Relaxed structures from a DFT study of these cases:
- a 2-atom Ru cluster on bare MgO(100)
- a single Ru adatom on bare MgO(100)
- a 3-atom Ru cluster on bare MgO(100)
- a 4-atom Ru cluster on bare MgO(100)
- a 5-atom Ru cluster on bare MgO(100)
- a 6-atom Ru cluster on bare MgO(100)

They can include metastable forms and reference structures, such as a clean host or a free molecule. Learned potentials proposed many of the starting structures, and made any amorphous part.

A slab (Mg48O48Ru5, net moment 8 μB), relaxed in r2SCAN+rVV10 with the first 32 atoms held:
101
Lattice="11.8655 0 0 0 11.8655 0 0 0 22.7" pbc="T T F"
O 1.465 1.476 2
O 4.431 1.476 2
O 7.398 1.476 2
O 10.364 1.476 2
Mg 2.948 2.96 2.04
Mg 5.915 2.96 2.04
Mg 8.881 2.96 2.04
Mg 11.847 2.96 2.04
O 1.465 4.443 2
O 4.431 4.443 2
O 7.398 4.443 2
O 10.364 4.443 2
Mg 2.948 5.926 2.04
Mg 5.915 5.926 2.04
Mg 8.881 5.926 2.04
Mg 11.847 5.926 2.04
O 1.465 7.409 2
O 4.431 7.409 2
O 7.398 7.409 2
O 10.364 7.409 2
Mg 2.948 8.892 2.04
Mg 5.915 8.892 2.04
Mg 8.881 8.892 2.04
Mg 11.847 8.892 2.04
O 1.465 10.376 2
O 4.431 10.376 2
O 7.398 10.376 2
O 10.364 10.376 2
Mg 2.948 11.859 2.04
Mg 5.915 11.859 2.04
Mg 8.881 11.859 2.04
Mg 11.847 11.859 2.04
Mg 1.461 1.48 4.124
Mg 4.434 1.48 4.122
Mg 7.402 1.48 4.115
Mg 10.361 1.48 4.116
O 2.947 2.96 4.116
O 5.918 2.96 4.113
O 8.881 2.96 4.114
O 11.844 2.96 4.115
Mg 1.461 4.439 4.124
Mg 4.434 4.439 4.123
Mg 7.402 4.439 4.116
Mg 10.361 4.439 4.116
O 2.95 5.937 4.138
O 5.915 5.925 4.121
O 8.88 5.922 4.113
O 11.845 5.923 4.119
Mg 1.448 7.394 4.114
Mg 4.447 7.395 4.111
Mg 7.403 7.406 4.122
Mg 10.361 7.407 4.124
O 2.95 8.892 4.147
O 5.904 8.892 4.138
O 8.88 8.892 4.114
O 11.857 8.892 4.137
Mg 1.448 10.391 4.114
Mg 4.447 10.39 4.111
Mg 7.403 10.379 4.122
Mg 10.361 10.378 4.123
O 2.95 11.848 4.139
O 5.915 11.859 4.121
O 8.88 11.863 4.113
O 11.845 11.862 4.119
Mg 5.956 0.035 6.219
Mg 11.806 0.028 6.222
O 1.456 1.492 6.228
O 4.441 1.49 6.222
O 7.406 1.485 6.23
O 10.356 1.484 6.231
Mg 2.948 2.96 6.21
Mg 5.918 2.96 6.205
Mg 8.882 2.96 6.204
Mg 11.844 2.96 6.207
O 1.456 4.428 6.228
O 4.441 4.429 6.222
O 7.406 4.434 6.23
O 10.356 4.435 6.231
Mg 5.956 5.885 6.219
Mg 8.882 5.923 6.205
Mg 11.806 5.891 6.222
O 1.415 7.352 6.228
O 4.481 7.368 6.244
O 7.413 7.399 6.223
O 10.345 7.4 6.221
Mg 2.945 8.892 6.156
Mg 8.883 8.892 6.208
O 1.415 10.433 6.228
O 4.481 10.417 6.245
O 7.413 10.386 6.223
O 10.345 10.385 6.221
Mg 8.882 11.862 6.205
Mg 2.945 0.073 6.257
Mg 2.945 5.847 6.257
Mg 6.003 8.892 6.254
Mg 11.767 8.893 6.269
Ru 1.777 7.771 8.349
Ru 1.778 10.014 8.348
Ru 4.163 7.708 8.375
Ru 4.161 10.079 8.375
Ru 3.174 8.888 10.283

A slab (Mg48O48Ru5, net moment 2 μB), relaxed in r2SCAN+rVV10 with the first 32 atoms held:
101
Lattice="11.8655 0 0 0 11.8655 0 0 0 22.7" pbc="T T F"
O 1.465 1.476 2
O 4.431 1.476 2
O 7.398 1.476 2
O 10.364 1.476 2
Mg 2.948 2.96 2.04
Mg 5.915 2.96 2.04
Mg 8.881 2.96 2.04
Mg 11.847 2.96 2.04
O 1.465 4.443 2
O 4.431 4.443 2
O 7.398 4.443 2
O 10.364 4.443 2
Mg 2.948 5.926 2.04
Mg 5.915 5.926 2.04
Mg 8.881 5.926 2.04
Mg 11.847 5.926 2.04
O 1.465 7.409 2
O 4.431 7.409 2
O 7.398 7.409 2
O 10.364 7.409 2
Mg 2.948 8.892 2.04
Mg 5.915 8.892 2.04
Mg 8.881 8.892 2.04
Mg 11.847 8.892 2.04
O 1.465 10.376 2
O 4.431 10.376 2
O 7.398 10.376 2
O 10.364 10.376 2
Mg 2.948 11.859 2.04
Mg 5.915 11.859 2.04
Mg 8.881 11.859 2.04
Mg 11.847 11.859 2.04
Mg 1.459 1.469 4.114
Mg 4.431 1.464 4.105
Mg 7.404 1.468 4.114
Mg 10.364 1.475 4.117
O 2.954 2.983 4.129
O 5.909 2.984 4.128
O 8.882 2.961 4.112
O 11.846 2.961 4.112
Mg 1.461 4.441 4.127
Mg 4.431 4.439 4.077
Mg 7.401 4.442 4.127
Mg 10.364 4.442 4.114
O 2.967 5.916 4.149
O 5.895 5.916 4.149
O 8.879 5.928 4.114
O 11.849 5.928 4.114
Mg 1.457 7.41 4.121
Mg 4.432 7.416 4.146
Mg 7.405 7.412 4.122
Mg 10.364 7.41 4.118
O 2.959 8.897 4.142
O 5.903 8.897 4.142
O 8.881 8.888 4.114
O 11.848 8.888 4.114
Mg 1.465 10.382 4.127
Mg 4.432 10.389 4.104
Mg 7.398 10.381 4.127
Mg 10.364 10.374 4.112
O 2.945 11.843 4.123
O 5.917 11.843 4.124
O 8.887 11.857 4.108
O 11.842 11.857 4.108
O 4.431 1.465 6.082
O 1.414 1.466 6.207
O 7.45 1.468 6.208
O 10.364 1.476 6.231
Mg 2.902 2.899 6.226
Mg 5.959 2.901 6.221
Mg 8.894 2.962 6.199
Mg 11.835 2.961 6.2
O 10.364 4.444 6.229
O 1.458 4.45 6.219
O 7.404 4.451 6.22
Mg 8.893 5.924 6.202
Mg 11.835 5.923 6.201
Mg 2.903 5.957 6.238
Mg 5.959 5.959 6.239
O 1.446 7.406 6.236
O 7.416 7.407 6.236
O 10.364 7.408 6.231
Mg 2.885 8.871 6.231
Mg 5.975 8.877 6.238
Mg 8.893 8.897 6.202
Mg 11.834 8.897 6.202
O 1.45 10.373 6.215
O 7.415 10.374 6.21
O 10.365 10.372 6.227
Mg 8.897 11.85 6.195
Mg 11.833 11.85 6.195
Mg 2.908 0.044 6.285
Mg 5.958 0.044 6.287
O 4.43 7.422 6.258
O 4.427 10.371 6.346
O 4.432 4.495 6.513
Ru 4.436 10.445 8.374
Ru 4.431 3.791 8.48
Ru 2.834 2.248 8.936
Ru 6.014 2.231 8.921
Ru 4.424 0.671 9.2

A slab (Mg48O48Ru5, net moment 6 μB), relaxed in r2SCAN+rVV10 with the first 32 atoms held:
101
Lattice="11.8655 0 0 0 11.8655 0 0 0 22.7" pbc="T T F"
O 1.465 1.476 2
O 4.431 1.476 2
O 7.398 1.476 2
O 10.364 1.476 2
Mg 2.948 2.96 2.04
Mg 5.915 2.96 2.04
Mg 8.881 2.96 2.04
Mg 11.847 2.96 2.04
O 1.465 4.443 2
O 4.431 4.443 2
O 7.398 4.443 2
O 10.364 4.443 2
Mg 2.948 5.926 2.04
Mg 5.915 5.926 2.04
Mg 8.881 5.926 2.04
Mg 11.847 5.926 2.04
O 1.465 7.409 2
O 4.431 7.409 2
O 7.398 7.409 2
O 10.364 7.409 2
Mg 2.948 8.892 2.04
Mg 5.915 8.892 2.04
Mg 8.881 8.892 2.04
Mg 11.847 8.892 2.04
O 1.465 10.376 2
O 4.431 10.376 2
O 7.398 10.376 2
O 10.364 10.376 2
Mg 2.948 11.859 2.04
Mg 5.915 11.859 2.04
Mg 8.881 11.859 2.04
Mg 11.847 11.859 2.04
Mg 1.449 1.496 4.101
Mg 4.455 1.499 4.105
Mg 7.395 1.493 4.13
Mg 10.356 1.482 4.123
O 2.942 2.946 4.138
O 5.912 2.957 4.127
O 8.885 2.964 4.114
O 11.848 2.959 4.123
Mg 4.446 4.439 4.13
Mg 7.39 4.436 4.13
Mg 10.355 4.449 4.116
Mg 1.464 4.45 4.122
O 2.946 5.93 4.114
O 5.918 5.929 4.116
O 8.882 5.927 4.114
O 11.844 5.928 4.114
Mg 1.462 7.403 4.121
Mg 4.437 7.401 4.125
Mg 7.402 7.401 4.117
Mg 10.359 7.404 4.116
O 2.95 8.906 4.143
O 5.914 8.892 4.124
O 8.883 8.888 4.113
O 11.85 8.895 4.123
Mg 1.447 10.359 4.1
Mg 4.452 10.359 4.103
Mg 7.406 10.373 4.12
Mg 10.358 10.374 4.122
O 2.941 11.852 4.127
O 5.904 11.851 4.136
O 8.885 11.858 4.114
O 11.861 11.861 4.142
Mg 2.925 11.844 6.108
Mg 6.028 -0.001 6.246
O 4.43 1.465 6.192
O 7.424 1.48 6.209
O 10.355 1.488 6.228
Mg 8.875 2.965 6.211
Mg 11.8 3.01 6.218
O 1.451 4.462 6.219
O 4.429 4.468 6.206
O 7.414 4.458 6.233
O 10.357 4.454 6.229
Mg 2.949 5.927 6.21
Mg 5.918 5.92 6.213
Mg 8.879 5.925 6.207
Mg 11.842 5.928 6.205
O 1.454 7.4 6.224
O 4.44 7.399 6.23
O 7.408 7.403 6.232
O 10.359 7.405 6.23
Mg 5.965 8.848 6.226
Mg 8.883 8.888 6.205
Mg 11.809 8.855 6.219
O 7.421 10.363 6.216
O 10.355 10.366 6.224
Mg 8.884 11.862 6.209
O 1.411 1.528 6.257
Mg 2.954 3.062 6.256
Mg 2.943 8.803 6.254
O 1.435 10.349 6.255
O 4.484 10.317 6.261
Mg 11.759 11.858 6.258
Mg 5.957 3.004 6.388
Ru 1.827 1.181 8.282
Ru 4.207 1.195 8.252
Ru 4.138 10.783 8.278
Ru 1.825 10.735 8.415
Ru 5.213 2.754 9.433

A slab (Mg48O48Ru5, net moment 6 μB), relaxed in r2SCAN+rVV10 with the first 32 atoms held:
101
Lattice="11.8655 0 0 0 11.8655 0 0 0 22.7" pbc="T T F"
O 1.465 1.476 2
O 4.431 1.476 2
O 7.398 1.476 2
O 10.364 1.476 2
Mg 2.948 2.96 2.04
Mg 5.915 2.96 2.04
Mg 8.881 2.96 2.04
Mg 11.847 2.96 2.04
O 1.465 4.443 2
O 4.431 4.443 2
O 7.398 4.443 2
O 10.364 4.443 2
Mg 2.948 5.926 2.04
Mg 5.915 5.926 2.04
Mg 8.881 5.926 2.04
Mg 11.847 5.926 2.04
O 1.465 7.409 2
O 4.431 7.409 2
O 7.398 7.409 2
O 10.364 7.409 2
Mg 2.948 8.892 2.04
Mg 5.915 8.892 2.04
Mg 8.881 8.892 2.04
Mg 11.847 8.892 2.04
O 1.465 10.376 2
O 4.431 10.376 2
O 7.398 10.376 2
O 10.364 10.376 2
Mg 2.948 11.859 2.04
Mg 5.915 11.859 2.04
Mg 8.881 11.859 2.04
Mg 11.847 11.859 2.04
O 5.915 0.009 4.126
Mg 1.461 1.476 4.119
Mg 4.417 1.487 4.114
Mg 7.394 1.483 4.114
Mg 10.376 1.483 4.114
O 2.947 2.965 4.112
O 5.92 2.959 4.134
O 8.867 2.953 4.138
O 11.851 2.964 4.109
Mg 1.466 4.44 4.114
Mg 4.427 4.446 4.122
Mg 7.399 4.444 4.139
Mg 10.368 4.438 4.124
O 2.952 5.923 4.113
O 5.925 5.935 4.138
O 8.87 5.933 4.134
O 11.853 5.917 4.106
Mg 1.471 7.403 4.112
Mg 4.427 7.407 4.124
Mg 7.395 7.411 4.119
Mg 10.379 7.395 4.113
O 2.947 8.888 4.111
O 5.923 8.884 4.139
O 8.877 8.89 4.142
O 11.851 8.889 4.111
Mg 1.464 10.377 4.12
Mg 4.419 10.372 4.117
Mg 7.39 10.379 4.106
Mg 10.383 10.374 4.111
O 2.943 11.861 4.111
O 8.876 11.86 4.144
O 11.845 11.852 4.12
O 7.35 10.413 6.145
Mg 5.79 0.015 6.206
Mg 8.972 0.019 6.231
O 1.467 1.479 6.228
O 4.4 1.496 6.211
O 10.392 1.497 6.169
Mg 2.933 2.961 6.205
Mg 5.872 2.999 6.231
Mg 11.858 2.959 6.211
O 1.467 4.441 6.228
O 4.42 4.449 6.239
O 10.377 4.441 6.234
O 7.398 4.452 6.249
Mg 2.941 5.924 6.204
Mg 5.89 5.911 6.236
Mg 8.917 5.9 6.234
Mg 11.863 5.915 6.199
O 1.475 7.4 6.225
O 4.415 7.396 6.223
O 10.403 7.374 6.184
Mg 8.98 8.838 6.213
Mg 0.027 8.86 6.203
Mg 2.934 8.891 6.205
O 10.433 10.34 6.237
O 1.469 10.369 6.229
O 4.391 10.377 6.2
Mg 2.923 11.86 6.206
Mg 0.014 0.005 6.251
O 7.349 1.528 6.345
Mg 8.915 2.989 6.26
Mg 5.819 8.882 6.267
O 7.399 7.391 6.379
Ru 7.378 10.53 8.175
Ru 7.52 0.913 8.396
Ru 7.632 8.297 8.438
Ru 9.747 10.367 8.537
Ru 9.746 0.721 9.026

A slab (Mg48O48Ru5, net moment 4 μB), relaxed in r2SCAN+rVV10 with the first 32 atoms held:
101
Lattice="11.8655 0 0 0 11.8655 0 0 0 22.7" pbc="T T F"
O 1.465 1.476 2
O 4.431 1.476 2
O 7.398 1.476 2
O 10.364 1.476 2
Mg 2.948 2.96 2.04
Mg 5.915 2.96 2.04
Mg 8.881 2.96 2.04
Mg 11.847 2.96 2.04
O 1.465 4.443 2
O 4.431 4.443 2
O 7.398 4.443 2
O 10.364 4.443 2
Mg 2.948 5.926 2.04
Mg 5.915 5.926 2.04
Mg 8.881 5.926 2.04
Mg 11.847 5.926 2.04
O 1.465 7.409 2
O 4.431 7.409 2
O 7.398 7.409 2
O 10.364 7.409 2
Mg 2.948 8.892 2.04
Mg 5.915 8.892 2.04
Mg 8.881 8.892 2.04
Mg 11.847 8.892 2.04
O 1.465 10.376 2
O 4.431 10.376 2
O 7.398 10.376 2
O 10.364 10.376 2
Mg 2.948 11.859 2.04
Mg 5.915 11.859 2.04
Mg 8.881 11.859 2.04
Mg 11.847 11.859 2.04
Mg 1.458 1.469 4.113
Mg 4.431 1.465 4.105
Mg 7.405 1.469 4.113
Mg 10.364 1.476 4.118
O 2.953 2.984 4.128
O 5.91 2.984 4.129
O 8.883 2.962 4.112
O 11.845 2.962 4.112
Mg 1.462 4.441 4.128
Mg 4.431 4.439 4.08
Mg 7.401 4.442 4.129
Mg 10.364 4.442 4.115
O 2.967 5.916 4.15
O 5.896 5.916 4.15
O 8.879 5.928 4.115
O 11.849 5.928 4.115
Mg 1.458 7.41 4.122
Mg 4.431 7.416 4.147
Mg 7.404 7.41 4.122
Mg 10.364 7.41 4.119
O 2.959 8.897 4.144
O 5.904 8.898 4.144
O 8.88 8.889 4.116
O 11.848 8.889 4.116
Mg 1.466 10.382 4.129
Mg 4.431 10.388 4.107
Mg 7.397 10.382 4.129
Mg 10.364 10.374 4.112
O 2.946 11.842 4.125
O 5.917 11.842 4.125
O 8.887 11.856 4.109
O 11.842 11.856 4.109
O 4.431 1.467 6.079
O 1.412 1.468 6.204
O 7.451 1.469 6.205
O 10.364 1.476 6.233
Mg 2.902 2.9 6.228
Mg 5.96 2.9 6.226
Mg 8.894 2.962 6.2
Mg 11.834 2.962 6.2
O 10.364 4.444 6.231
O 1.458 4.45 6.222
O 7.405 4.45 6.222
Mg 8.893 5.923 6.203
Mg 11.835 5.923 6.203
Mg 2.905 5.954 6.243
Mg 5.958 5.955 6.243
O 1.446 7.406 6.239
O 7.416 7.406 6.239
O 10.364 7.408 6.233
Mg 2.885 8.866 6.237
Mg 5.977 8.868 6.238
Mg 8.893 8.897 6.205
Mg 11.835 8.897 6.205
O 1.454 10.375 6.219
O 7.409 10.375 6.218
O 10.364 10.373 6.229
Mg 8.896 11.851 6.196
Mg 11.833 11.851 6.196
Mg 2.908 0.057 6.286
Mg 5.956 0.057 6.288
O 4.431 7.419 6.257
O 4.43 10.367 6.364
O 4.432 4.492 6.513
Ru 4.438 10.414 8.396
Ru 4.432 3.753 8.476
Ru 2.849 2.211 8.947
Ru 6.018 2.213 8.947
Ru 4.434 0.644 9.273

A slab (Mg48O48Ru5, net moment 2 μB), relaxed in PBEsol with the first 32 atoms held:
101
Lattice="11.8655 0 0 0 11.8655 0 0 0 22.7" pbc="T T F"
O 1.465 1.476 2
O 4.431 1.476 2
O 7.398 1.476 2
O 10.364 1.476 2
Mg 2.948 2.96 2.04
Mg 5.915 2.96 2.04
Mg 8.881 2.96 2.04
Mg 11.847 2.96 2.04
O 1.465 4.443 2
O 4.431 4.443 2
O 7.398 4.443 2
O 10.364 4.443 2
Mg 2.948 5.926 2.04
Mg 5.915 5.926 2.04
Mg 8.881 5.926 2.04
Mg 11.847 5.926 2.04
O 1.465 7.409 2
O 4.431 7.409 2
O 7.398 7.409 2
O 10.364 7.409 2
Mg 2.948 8.892 2.04
Mg 5.915 8.892 2.04
Mg 8.881 8.892 2.04
Mg 11.847 8.892 2.04
O 1.465 10.376 2
O 4.431 10.376 2
O 7.398 10.376 2
O 10.364 10.376 2
Mg 2.948 11.859 2.04
Mg 5.915 11.859 2.04
Mg 8.881 11.859 2.04
Mg 11.847 11.859 2.04
Mg 1.448 1.498 4.111
Mg 4.463 1.508 4.12
Mg 10.353 1.483 4.138
O 5.912 2.957 4.129
O 8.886 2.965 4.128
O 11.848 2.958 4.136
Mg 1.464 4.45 4.136
Mg 7.386 4.431 4.15
Mg 10.355 4.448 4.13
O 2.947 5.93 4.127
O 5.92 5.931 4.128
O 8.882 5.927 4.127
O 11.844 5.928 4.127
Mg 1.463 7.402 4.138
Mg 4.438 7.398 4.138
Mg 7.403 7.399 4.13
Mg 10.358 7.403 4.13
O 5.913 8.893 4.136
O 8.883 8.889 4.127
O 11.851 8.896 4.14
Mg 1.446 10.357 4.11
Mg 4.453 10.358 4.111
Mg 7.405 10.375 4.136
Mg 10.357 10.373 4.138
O 2.939 11.85 4.142
O 8.885 11.857 4.127
Mg 7.389 1.499 4.151
O 2.941 2.944 4.156
Mg 4.454 4.434 4.151
O 2.948 8.91 4.161
O -0.001 11.858 4.162
O 5.899 11.852 4.156
Mg 2.94 11.85 6.122
O 4.424 1.469 6.238
O 7.43 1.477 6.237
Mg 8.873 2.966 6.238
Mg 11.8 3.009 6.249
O 4.432 4.475 6.237
Mg 2.952 5.926 6.233
Mg 5.921 5.918 6.238
Mg 8.881 5.926 6.232
Mg 11.842 5.926 6.23
Mg 5.964 8.845 6.249
Mg 8.881 8.887 6.23
Mg 8.881 11.863 6.233
Mg 6.027 0.006 6.281
Mg 11.748 0 6.288
O 1.401 1.526 6.296
O 10.351 1.489 6.258
Mg 2.961 3.072 6.281
O 1.452 4.462 6.251
O 7.421 4.466 6.265
O 10.359 4.454 6.261
O 1.455 7.397 6.256
O 4.444 7.396 6.258
O 7.409 7.404 6.261
O 10.357 7.402 6.262
Mg 2.955 8.793 6.288
Mg 11.801 8.846 6.255
O 1.415 10.325 6.306
O 4.481 10.312 6.295
O 7.417 10.362 6.251
O 10.352 10.366 6.256
Mg 5.973 3.018 6.532
Ru 1.89 1.204 8.315
Ru 4.203 1.248 8.289
Ru 1.878 10.788 8.299
Ru 4.159 10.8 8.315
Ru 5.491 2.532 9.404

A slab (Mg48O48Ru5, net moment 2 μB), relaxed in rev-vdW-DF2 with the first 32 atoms held:
101
Lattice="11.8655 0 0 0 11.8655 0 0 0 22.7" pbc="T T F"
O 1.465 1.476 2
O 4.431 1.476 2
O 7.398 1.476 2
O 10.364 1.476 2
Mg 2.948 2.96 2.04
Mg 5.915 2.96 2.04
Mg 8.881 2.96 2.04
Mg 11.847 2.96 2.04
O 1.465 4.443 2
O 4.431 4.443 2
O 7.398 4.443 2
O 10.364 4.443 2
Mg 2.948 5.926 2.04
Mg 5.915 5.926 2.04
Mg 8.881 5.926 2.04
Mg 11.847 5.926 2.04
O 1.465 7.409 2
O 4.431 7.409 2
O 7.398 7.409 2
O 10.364 7.409 2
Mg 2.948 8.892 2.04
Mg 5.915 8.892 2.04
Mg 8.881 8.892 2.04
Mg 11.847 8.892 2.04
O 1.465 10.376 2
O 4.431 10.376 2
O 7.398 10.376 2
O 10.364 10.376 2
Mg 2.948 11.859 2.04
Mg 5.915 11.859 2.04
Mg 8.881 11.859 2.04
Mg 11.847 11.859 2.04
Mg 1.45 1.495 4.127
Mg 4.462 1.507 4.139
O 5.912 2.957 4.138
O 8.887 2.965 4.145
Mg 10.355 4.448 4.146
O 2.947 5.929 4.145
O 5.92 5.931 4.145
O 8.882 5.927 4.144
O 11.845 5.928 4.144
Mg 7.403 7.4 4.146
Mg 10.358 7.403 4.146
O 8.883 8.889 4.144
Mg 1.448 10.358 4.127
Mg 4.45 10.36 4.127
O 8.884 11.857 4.145
Mg 7.389 1.5 4.168
Mg 10.353 1.482 4.154
O 2.941 2.944 4.172
O 11.849 2.958 4.153
Mg 1.464 4.449 4.152
Mg 4.455 4.434 4.168
Mg 7.386 4.431 4.166
Mg 1.463 7.402 4.154
Mg 4.437 7.398 4.154
O 2.947 8.909 4.176
O 5.913 8.894 4.153
O 11.851 8.896 4.157
Mg 7.405 10.375 4.152
Mg 10.357 10.373 4.154
O 2.94 11.851 4.166
O 5.899 11.852 4.172
O 11.864 11.858 4.176
Mg 2.939 11.849 6.167
Mg 6.017 0.006 6.307
Mg 11.756 -0.001 6.315
O 1.409 1.518 6.328
O 4.425 1.47 6.278
O 7.425 1.478 6.266
O 10.353 1.488 6.286
Mg 8.874 2.966 6.273
Mg 11.803 3.005 6.282
Mg 2.96 3.062 6.307
O 1.453 4.458 6.281
O 4.433 4.47 6.267
O 7.42 4.465 6.293
O 10.36 4.453 6.29
Mg 2.953 5.925 6.271
Mg 5.921 5.92 6.273
Mg 8.881 5.926 6.269
Mg 11.843 5.925 6.268
O 1.457 7.399 6.285
O 4.443 7.398 6.286
O 7.408 7.405 6.29
O 10.357 7.402 6.291
Mg 2.954 8.801 6.316
Mg 5.96 8.848 6.281
Mg 11.804 8.849 6.287
Mg 8.88 8.888 6.268
O 1.42 10.331 6.339
O 4.473 10.32 6.327
O 7.413 10.364 6.281
O 10.354 10.367 6.286
Mg 8.88 11.863 6.271
Mg 5.973 3.018 6.57
Ru 1.887 1.218 8.395
Ru 4.22 1.265 8.366
Ru 1.873 10.783 8.373
Ru 4.173 10.797 8.396
Ru 5.521 2.56 9.487

A slab (Mg48O48Ru5, net moment 6 μB), relaxed in PBEsol with the first 32 atoms held:
101
Lattice="11.8655 0 0 0 11.8655 0 0 0 22.7" pbc="T T F"
O 1.465 1.476 2
O 4.431 1.476 2
O 7.398 1.476 2
O 10.364 1.476 2
Mg 2.948 2.96 2.04
Mg 5.915 2.96 2.04
Mg 8.881 2.96 2.04
Mg 11.847 2.96 2.04
O 1.465 4.443 2
O 4.431 4.443 2
O 7.398 4.443 2
O 10.364 4.443 2
Mg 2.948 5.926 2.04
Mg 5.915 5.926 2.04
Mg 8.881 5.926 2.04
Mg 11.847 5.926 2.04
O 1.465 7.409 2
O 4.431 7.409 2
O 7.398 7.409 2
O 10.364 7.409 2
Mg 2.948 8.892 2.04
Mg 5.915 8.892 2.04
Mg 8.881 8.892 2.04
Mg 11.847 8.892 2.04
O 1.465 10.376 2
O 4.431 10.376 2
O 7.398 10.376 2
O 10.364 10.376 2
Mg 2.948 11.859 2.04
Mg 5.915 11.859 2.04
Mg 8.881 11.859 2.04
Mg 11.847 11.859 2.04
Mg 1.461 1.48 4.138
Mg 4.434 1.48 4.136
Mg 7.401 1.48 4.129
Mg 10.361 1.48 4.13
O 2.948 2.96 4.127
O 5.919 2.96 4.125
O 8.881 2.96 4.126
O 11.843 2.96 4.127
Mg 1.461 4.439 4.138
Mg 4.434 4.439 4.137
Mg 7.401 4.439 4.13
Mg 10.361 4.44 4.13
O 5.916 5.925 4.134
O 8.88 5.922 4.127
O 11.846 5.925 4.135
Mg 1.448 7.393 4.125
Mg 4.449 7.393 4.122
Mg 7.402 7.406 4.138
Mg 10.36 7.406 4.138
O 8.88 8.892 4.128
Mg 1.448 10.391 4.125
Mg 4.449 10.392 4.122
Mg 7.402 10.379 4.138
Mg 10.36 10.379 4.138
O 5.916 11.86 4.134
O 8.88 11.863 4.127
O 11.846 11.86 4.135
O 2.948 5.939 4.154
O 2.948 8.892 4.16
O 5.904 8.892 4.152
O 11.859 8.892 4.155
O 2.948 11.846 4.155
O 4.442 1.494 6.248
Mg 2.948 2.96 6.232
Mg 5.919 2.96 6.229
Mg 8.881 2.96 6.229
Mg 11.843 2.96 6.23
O 4.442 4.425 6.248
Mg 8.88 5.921 6.23
Mg 2.966 8.892 6.174
Mg 8.88 8.892 6.233
Mg 8.88 11.863 6.23
Mg 5.955 0.035 6.253
Mg 11.804 0.033 6.257
Mg 2.95 0.081 6.289
O 1.455 1.494 6.253
O 7.407 1.486 6.26
O 10.355 1.486 6.261
O 1.455 4.425 6.253
O 7.407 4.434 6.26
O 10.355 4.434 6.261
Mg 2.95 5.838 6.29
Mg 5.955 5.884 6.253
Mg 11.804 5.886 6.257
O 1.409 7.351 6.267
O 4.484 7.368 6.267
O 7.414 7.399 6.253
O 10.344 7.399 6.251
Mg 6.001 8.892 6.291
Mg 11.757 8.892 6.294
O 1.409 10.434 6.268
O 4.485 10.417 6.266
O 7.414 10.386 6.253
O 10.344 10.386 6.251
Ru 1.814 7.77 8.347
Ru 1.816 10.015 8.347
Ru 4.118 7.685 8.394
Ru 4.116 10.1 8.391
Ru 3.206 8.888 10.259

A slab (Mg48O48Ru5, net moment 6 μB), relaxed in rev-vdW-DF2 with the first 32 atoms held:
101
Lattice="11.8655 0 0 0 11.8655 0 0 0 22.7" pbc="T T F"
O 1.465 1.476 2
O 4.431 1.476 2
O 7.398 1.476 2
O 10.364 1.476 2
Mg 2.948 2.96 2.04
Mg 5.915 2.96 2.04
Mg 8.881 2.96 2.04
Mg 11.847 2.96 2.04
O 1.465 4.443 2
O 4.431 4.443 2
O 7.398 4.443 2
O 10.364 4.443 2
Mg 2.948 5.926 2.04
Mg 5.915 5.926 2.04
Mg 8.881 5.926 2.04
Mg 11.847 5.926 2.04
O 1.465 7.409 2
O 4.431 7.409 2
O 7.398 7.409 2
O 10.364 7.409 2
Mg 2.948 8.892 2.04
Mg 5.915 8.892 2.04
Mg 8.881 8.892 2.04
Mg 11.847 8.892 2.04
O 1.465 10.376 2
O 4.431 10.376 2
O 7.398 10.376 2
O 10.364 10.376 2
Mg 2.948 11.859 2.04
Mg 5.915 11.859 2.04
Mg 8.881 11.859 2.04
Mg 11.847 11.859 2.04
Mg 7.401 1.48 4.145
Mg 10.361 1.48 4.146
O 2.948 2.96 4.144
O 5.919 2.96 4.142
O 8.881 2.96 4.144
O 11.844 2.96 4.144
Mg 7.401 4.439 4.146
Mg 10.361 4.44 4.146
O 8.88 5.922 4.144
Mg 1.45 7.395 4.141
Mg 4.447 7.395 4.139
O 8.88 8.892 4.144
Mg 1.45 10.39 4.141
Mg 4.447 10.39 4.139
O 8.88 11.862 4.144
Mg 1.462 1.48 4.154
Mg 4.434 1.48 4.152
Mg 1.462 4.439 4.154
Mg 4.434 4.439 4.153
O 2.948 5.938 4.169
O 5.915 5.926 4.151
O 11.846 5.925 4.151
Mg 7.402 7.406 4.154
Mg 10.36 7.406 4.154
O 2.948 8.892 4.181
O 5.904 8.892 4.168
O 11.859 8.892 4.17
Mg 7.402 10.378 4.154
Mg 10.36 10.379 4.154
O 2.948 11.846 4.17
O 5.915 11.859 4.151
O 11.846 11.859 4.151
Mg 2.963 8.892 6.214
Mg 5.953 0.033 6.285
Mg 11.807 0.031 6.29
Mg 2.95 0.075 6.32
O 1.456 1.492 6.282
O 4.441 1.492 6.277
O 7.406 1.485 6.289
O 10.356 1.485 6.29
Mg 2.948 2.96 6.27
Mg 5.919 2.959 6.266
Mg 8.881 2.96 6.266
Mg 11.843 2.96 6.268
O 1.456 4.428 6.282
O 4.441 4.428 6.277
O 7.406 4.434 6.289
O 10.356 4.434 6.29
Mg 2.95 5.844 6.32
Mg 5.953 5.886 6.285
Mg 8.88 5.922 6.268
Mg 11.807 5.888 6.29
O 1.416 7.359 6.3
O 4.477 7.372 6.301
O 7.411 7.399 6.282
O 10.347 7.4 6.28
Mg 5.995 8.892 6.321
Mg 8.88 8.892 6.27
Mg 11.763 8.892 6.322
O 1.415 10.426 6.3
O 4.478 10.413 6.3
O 7.411 10.385 6.282
O 10.346 10.385 6.28
Mg 8.88 11.863 6.268
Ru 1.806 7.761 8.421
Ru 1.808 10.024 8.423
Ru 4.128 7.678 8.471
Ru 4.128 10.108 8.467
Ru 3.208 8.89 10.356
